Relaxed structures: Ba2HgO2Br2

In Ba2HgO2Br2, one Br atom in 8 was replaced by S or Te. All runs used one cell of 28 atoms, in which the atoms and the lattice relaxed.

Ba2HgO2Br2 (C2/m), relaxed in r2SCAN+rVV10 (our DFT code):
{"group": "C2/m", "cell": {"a": 12.104, "b": 4.259, "c": 8.308, "beta": 122.0}, "sites": [["Ba", "4i", 0.192, 0, 0.7567], ["Br", "4i", 0.0752, 0.5, 0.3613], ["Hg", "2a", 0, 0, 0], ["O", "4i", 0.1841, 0, 0.0659]]}

Ba2HgO2Br2 (C2/m), relaxed in PBEsol0 (our DFT code):
{"group": "C2/m", "cell": {"a": 12.045, "b": 4.229, "c": 8.247, "beta": 121.73}, "sites": [["Ba", "4i", 0.1933, 0, 0.7589], ["Br", "4i", 0.0745, 0.5, 0.3616], ["Hg", "2a", 0, 0, 0], ["O", "4i", 0.1828, 0, 0.0651]]}

Ba2HgO2Br2 (C2/m), relaxed in WC (SIESTA):
{"group": "C2/m", "cell": {"a": 12.136, "b": 4.242, "c": 8.126, "beta": 121.7}, "sites": [["Ba", "4i", 0.1939, 0, 0.7558], ["Br", "4i", 0.0697, 0.5, 0.3519], ["Hg", "2a", 0, 0, 0], ["O", "4i", 0.1859, 0, 0.0681]]}

S substituting for Br in Ba2HgO2Br2 (C2/m), 1 in 8, spin-polarized, relaxed in HSE06 (our DFT code):
28
Lattice="0 -8.5835 0 4.3517 -4.2918 -7.1396 7.8675 4.2918 7.1536" pbc="T T T"
Hg 4.337 -8.584 -7.118
Br 3.689 -10.744 -4.512
Br 3.689 -6.423 -4.512
S 7.197 -4.292 -2.79
Br 6.754 -8.584 -2.573
Ba 3.429 -8.584 -1.702
Ba 9.51 -6.427 -1.677
Ba 3.371 -4.292 -1.693
Ba 9.51 -2.156 -1.677
O 4.18 -6.411 -0.481
O 4.18 -2.173 -0.481
O 10.273 -8.584 -0.415
O 10.272 -4.292 -0.411
Hg 12.214 -8.584 0.012
Hg 6.109 -6.411 -0.015
Hg 6.109 -2.172 -0.015
O 1.936 0 0.436
O 8.027 -6.442 0.496
O 1.924 -4.292 0.461
O 8.027 -2.142 0.496
Ba 2.664 -6.446 1.725
Ba 8.777 -4.292 1.73
Ba 2.664 -2.137 1.725
Ba 8.804 0 1.721
Br 5.426 -4.292 2.607
Br 5.33 0 2.624
Br 8.509 -2.135 4.547
Br 8.509 2.135 4.547

S substituting for Br in Ba2HgO2Br2 (C2/m), 1 in 8, spin-polarized, relaxed in PBEsol (our DFT code):
28
Lattice="0 -8.4957 0 4.247 -4.2479 -6.9371 7.802 4.2479 7.0263" pbc="T T T"
Hg 4.246 -8.496 -6.935
Br 3.597 -10.622 -4.419
Br 3.597 -6.37 -4.419
S 7.047 -4.248 -2.568
Br 6.651 -8.496 -2.448
Ba 3.371 -8.496 -1.675
Ba 3.372 -4.248 -1.686
Ba 9.372 -6.364 -1.606
Ba 9.372 -2.132 -1.606
O 4.104 -6.35 -0.464
O 4.104 -2.146 -0.464
O 10.106 -8.496 -0.35
O 10.114 -4.248 -0.365
Hg 6.034 -6.331 0.003
Hg 6.034 -2.165 0.003
Hg 12.045 0 0.092
O 1.935 -4.248 0.458
O 1.933 0 0.463
O 7.94 -6.382 0.561
O 7.94 -2.113 0.561
Ba 2.628 -6.373 1.729
Ba 2.628 -2.122 1.729
Ba 8.668 -4.248 1.774
Ba 8.684 0 1.777
Br 5.364 -4.248 2.549
Br 5.195 0 2.59
Br 8.428 -2.116 4.514
Br 8.428 2.116 4.514

S substituting for Br in Ba2HgO2Br2 (C2/m), 1 in 8, spin-polarized, relaxed in r2SCAN (our DFT code):
28
Lattice="0 -8.5934 0 4.3307 -4.2967 -7.0889 7.8465 4.2967 7.1131" pbc="T T T"
Hg 4.328 -8.593 -7.083
Br 3.67 -10.746 -4.51
Br 3.67 -6.441 -4.51
S 7.089 -4.297 -2.658
Br 6.728 -8.593 -2.54
Ba 3.411 -8.593 -1.709
Ba 9.477 -6.438 -1.676
Ba 3.398 -4.297 -1.72
Ba 9.477 -2.155 -1.676
O 4.157 -6.422 -0.486
O 4.157 -2.172 -0.486
O 10.225 -8.593 -0.409
O 10.233 -4.297 -0.419
Hg 6.094 -6.409 -0.02
Hg 6.094 -2.184 -0.02
Hg 12.172 0 0.027
O 8.014 -6.452 0.512
O 1.943 -4.297 0.453
O 8.014 -2.141 0.512
O 1.943 0 0.452
Ba 2.656 -6.446 1.731
Ba 8.758 -4.297 1.744
Ba 2.656 -2.147 1.731
Ba 8.766 0 1.744
Br 5.415 -4.297 2.579
Br 5.292 0 2.6
Br 8.487 -2.14 4.544
Br 8.487 2.14 4.544

S substituting for Br in Ba2HgO2Br2 (C2/m), 1 in 8, spin-polarized, relaxed in r2SCAN+rVV10 (our DFT code):
28
Lattice="0 -8.5323 0 4.2945 -4.2661 -6.9923 7.8069 4.2661 7.0321" pbc="T T T"
Hg 4.289 -4.266 -6.984
Br 3.641 -10.663 -4.466
Br 3.641 -6.401 -4.466
S 6.995 -4.266 -2.557
Br 6.683 -8.532 -2.488
Ba 3.382 -8.532 -1.7
Ba 9.417 -6.394 -1.658
Ba 3.385 -4.266 -1.725
Ba 9.417 -2.138 -1.658
O 4.123 -6.375 -0.485
O 4.123 -2.157 -0.485
O 10.153 -8.532 -0.395
O 10.166 -4.266 -0.413
Hg 6.058 -6.355 -0.02
Hg 0.003 -4.266 0.001
Hg 6.058 -2.177 -0.02
O 7.972 -6.404 0.524
O 1.946 -4.266 0.453
O 7.972 -2.128 0.524
O 1.939 0 0.462
Ba 2.647 -6.396 1.727
Ba 8.714 -4.266 1.75
Ba 2.647 -2.136 1.727
Ba 8.703 0 1.752
Br 5.391 -4.266 2.547
Br 5.263 0 2.561
Br 8.441 -2.127 4.51
Br 8.441 2.127 4.51

S substituting for Br in Ba2HgO2Br2 (C2/m), 1 in 8, spin-polarized, relaxed in PBEsol0 (our DFT code):
28
Lattice="0 -8.4691 0 4.2657 -4.2345 -6.9645 7.7873 4.2345 7.024" pbc="T T T"
Hg 4.258 -8.469 -6.954
Hg 4.261 -4.235 -6.958
Br 3.616 -10.591 -4.43
Br 3.616 -6.347 -4.43
S 7.048 -4.235 -2.628
Br 6.658 -8.469 -2.474
Ba 3.374 -8.469 -1.676
Ba 3.344 -4.235 -1.683
Ba 9.38 -6.347 -1.62
Ba 9.38 -2.123 -1.62
O 4.119 -6.326 -0.471
O 4.119 -2.143 -0.471
O 10.125 -8.469 -0.368
O 10.128 -4.235 -0.381
Hg 6.03 -6.319 0
Hg 6.03 -2.15 0
O 1.92 0 0.447
O 7.926 -6.358 0.529
O 1.914 -4.235 0.455
O 7.926 -2.111 0.529
Ba 2.636 -6.354 1.71
Ba 8.669 -4.235 1.745
Ba 2.636 -2.115 1.71
Ba 8.675 0 1.744
Br 5.364 -4.235 2.553
Br 5.236 0 2.583
Br 8.417 -2.11 4.503
Br 8.417 2.11 4.503

S substituting for Br in Ba2HgO2Br2 (C2/m), 1 in 8, spin-polarized, relaxed in WC (SIESTA):
28
Lattice="0 -8.4961 0 4.2283 -4.2481 -6.7747 7.9016 4.2481 6.9448" pbc="T T T"
Br 3.577 -10.611 -4.394
Br 3.577 -6.381 -4.394
Br 6.703 -8.496 -2.269
S 6.861 -4.248 -2.1
Ba 3.415 -4.248 -1.678
Ba 3.398 -8.496 -1.618
Ba 9.458 -6.349 -1.546
Ba 9.458 -2.147 -1.546
O 4.1 -6.35 -0.436
O 4.1 -2.146 -0.436
O 10.156 -8.496 -0.318
O 10.198 -4.248 -0.32
Hg 6.084 -6.24 -0.029
Hg 0.026 -4.248 0.006
Hg 6.084 -2.256 -0.029
Hg 12.118 0 0.179
O 1.988 -4.248 0.503
O 1.952 0 0.52
O 8.012 -6.362 0.598
O 8.012 -2.134 0.598
Ba 2.661 -6.367 1.736
Ba 2.661 -2.129 1.736
Ba 8.745 -4.248 1.808
Ba 8.681 0 1.784
Br 5.284 0 2.447
Br 5.409 -4.248 2.468
Br 8.549 -2.12 4.555
Br 8.549 2.12 4.555

Te substituting for Br in Ba2HgO2Br2 (C2/m), 1 in 8, spin-polarized, relaxed in HSE06 (our DFT code):
28
Lattice="0 -8.6781 0 4.3373 -4.3391 -7.1705 7.8805 4.3391 7.2085" pbc="T T T"
Hg 4.369 -4.339 -7.135
Br 3.655 -10.819 -4.585
Br 3.655 -6.537 -4.585
Br 6.777 -8.678 -2.583
Te 6.949 -4.339 -2.588
Ba 3.461 -8.678 -1.711
Ba 3.354 -4.339 -1.734
Ba 9.57 -6.542 -1.616
Ba 9.57 -2.136 -1.616
O 4.186 -6.475 -0.504
O 4.186 -2.203 -0.504
O 10.308 -8.678 -0.351
O 10.264 -4.339 -0.413
Hg 6.121 -6.488 -0.023
Hg 12.197 -4.339 0.037
Hg 6.121 -2.19 -0.023
O 1.921 -4.339 0.429
O 1.976 0 0.448
O 8.034 -6.549 0.535
O 8.034 -2.129 0.535
Ba 2.678 -6.479 1.669
Ba 8.756 -4.339 1.72
Ba 2.678 -2.2 1.669
Ba 8.786 0 1.764
Br 5.441 -4.339 2.622
Br 5.267 0 2.704
Br 8.537 -2.174 4.601
Br 8.537 2.174 4.601

Te substituting for Br in Ba2HgO2Br2 (C2/m), 1 in 8, spin-polarized, relaxed in PBEsol (our DFT code):
28
Lattice="0 -8.5659 0 4.2633 -4.283 -6.9781 7.817 4.283 7.0584" pbc="T T T"
Hg 4.298 -4.283 -6.933
Br 3.601 -10.685 -4.478
Br 3.601 -6.447 -4.478
Br 6.704 -8.566 -2.466
Te 6.844 -4.283 -2.417
Ba 3.416 -8.566 -1.69
Ba 3.314 -4.283 -1.732
Ba 9.465 -6.46 -1.578
Ba 9.465 -2.106 -1.578
O 4.108 -6.391 -0.492
O 4.108 -2.175 -0.492
O 10.13 -4.283 -0.389
O 10.172 -8.566 -0.308
Hg 6.053 -6.38 -0.026
Hg 6.053 -2.186 -0.026
Hg 12.062 -4.283 0.076
O 1.922 -4.283 0.436
O 1.98 0 0.468
O 7.963 -6.463 0.564
O 7.963 -2.103 0.564
Ba 2.652 -6.391 1.674
Ba 8.666 -4.283 1.742
Ba 2.652 -2.175 1.674
Ba 8.678 0 1.789
Br 5.386 -4.283 2.556
Br 5.198 0 2.61
Br 8.466 -2.152 4.538
Br 8.466 2.152 4.538

Te substituting for Br in Ba2HgO2Br2 (C2/m), 1 in 8, spin-polarized, relaxed in r2SCAN (our DFT code):
28
Lattice="0 -8.6723 0 4.3416 -4.3362 -7.13 7.8643 4.3362 7.1532" pbc="T T T"
Hg 4.376 -4.336 -7.088
Br 3.656 -10.814 -4.577
Br 3.656 -6.531 -4.577
Br 6.776 -8.672 -2.56
Te 6.914 -4.336 -2.529
Ba 3.348 -4.336 -1.761
Ba 3.454 -8.672 -1.727
Ba 9.566 -6.541 -1.637
Ba 9.566 -2.132 -1.637
O 4.166 -6.47 -0.513
O 4.166 -2.202 -0.513
O 10.289 -8.672 -0.359
O 10.247 -4.336 -0.433
Hg 6.111 -6.48 -0.032
Hg 12.188 -4.336 0.019
Hg 6.111 -2.192 -0.032
O 1.932 -4.336 0.426
O 8.034 -6.543 0.529
O 8.034 -2.129 0.529
O 1.988 0 0.454
Ba 2.677 -6.471 1.674
Ba 8.753 -4.336 1.72
Ba 2.677 -2.202 1.674
Ba 8.767 0 1.768
Br 5.436 -4.336 2.588
Br 5.286 0 2.633
Br 8.524 -2.177 4.578
Br 8.524 2.177 4.578

Te substituting for Br in Ba2HgO2Br2 (C2/m), 1 in 8, spin-polarized, relaxed in r2SCAN+rVV10 (our DFT code):
28
Lattice="0 -8.5981 0 4.319 -4.299 -7.0429 7.831 4.299 7.0704" pbc="T T T"
Hg 4.357 -4.299 -6.999
Br 3.644 -10.725 -4.524
Br 3.644 -6.471 -4.524
Br 6.743 -8.598 -2.521
Te 6.857 -4.299 -2.48
Ba 3.324 -4.299 -1.764
Ba 3.434 -8.598 -1.722
Ba 9.518 -6.487 -1.632
Ba 9.518 -2.111 -1.632
O 4.139 -6.413 -0.51
O 4.139 -2.185 -0.51
O 10.239 -8.598 -0.351
O 10.193 -4.299 -0.433
Hg 6.082 -6.422 -0.031
Hg 12.13 -4.299 0.02
Hg 6.082 -2.176 -0.031
O 1.927 -4.299 0.423
O 8.003 -6.487 0.532
O 8.003 -2.111 0.532
O 1.989 0 0.457
Ba 2.671 -6.412 1.671
Ba 8.721 -4.299 1.72
Ba 2.671 -2.186 1.671
Ba 8.729 0 1.772
Br 5.418 -4.299 2.553
Br 5.277 0 2.588
Br 8.483 -2.164 4.534
Br 8.483 2.164 4.534

Te substituting for Br in Ba2HgO2Br2 (C2/m), 1 in 8, spin-polarized, relaxed in PBEsol0 (our DFT code):
28
Lattice="0 -8.5405 0 4.2722 -4.2703 -7.0111 7.806 4.2703 7.0747" pbc="T T T"
Hg 4.308 -4.27 -6.973
Br 3.609 -10.66 -4.492
Br 3.609 -6.421 -4.492
Br 6.703 -8.541 -2.496
Te 6.841 -4.27 -2.5
Ba 3.418 -8.541 -1.696
Ba 3.313 -4.27 -1.725
Ba 9.455 -6.444 -1.578
Ba 9.455 -2.097 -1.578
O 4.13 -6.373 -0.494
O 4.13 -2.168 -0.494
O 10.137 -4.27 -0.39
O 10.185 -8.541 -0.317
Hg 6.05 -6.384 -0.012
Hg 6.05 -2.157 -0.012
Hg 12.055 -4.27 0.057
O 1.903 -4.27 0.419
O 1.967 0 0.445
O 7.947 -6.445 0.553
O 7.947 -2.095 0.553
Ba 2.654 -6.373 1.652
Ba 8.664 -4.27 1.73
Ba 2.654 -2.168 1.652
Ba 8.686 0 1.779
Br 5.386 -4.27 2.565
Br 5.208 0 2.64
Br 8.451 -2.142 4.541
Br 8.451 2.142 4.541
